Relaxed crystal structures

MgMnCl4 (R-3m), relaxed in r2SCAN+U+rVV10:
{"group": "R-3m", "cell": {"a": 3.656, "c": 34.963}, "sites": [["Mg", "3a", 0, 0, 0], ["Mn", "3b", 0, 0, 0.5], ["Cl", "6c", 0, 0, 0.1264], ["Cl", "6c", 0, 0, 0.2946]]}

Mn4AsCl5 (P2/m), relaxed in r2SCAN+U+rVV10:
{"group": "P2/m", "cell": {"a": 6.455, "b": 3.796, "c": 8.9, "beta": 91.87}, "sites": [["As", "1a", 0, 0, 0], ["Cl", "1e", 0.5, 0.5, 0], ["Mn", "2m", 0.307, 0, 0.1918], ["Mn", "2n", 0.8552, 0.5, 0.1721], ["Cl", "2m", 0.6569, 0, 0.3143], ["Cl", "2n", 0.1781, 0.5, 0.3484]]}

Mn4AsCl5 (C2/m), relaxed in r2SCAN+U+rVV10:
{"group": "C2/m", "cell": {"a": 12.503, "b": 3.861, "c": 9.907, "beta": 114.62}, "sites": [["Mn", "4i", 0.0248, 0, 0.2734], ["Mn", "4i", 0.3466, 0, 0.9158], ["As", "2a", 0, 0, 0], ["Cl", "2c", 0, 0, 0.5], ["Cl", "4i", 0.3267, 0, 0.1669], ["Cl", "4i", 0.3331, 0, 0.6538]]}
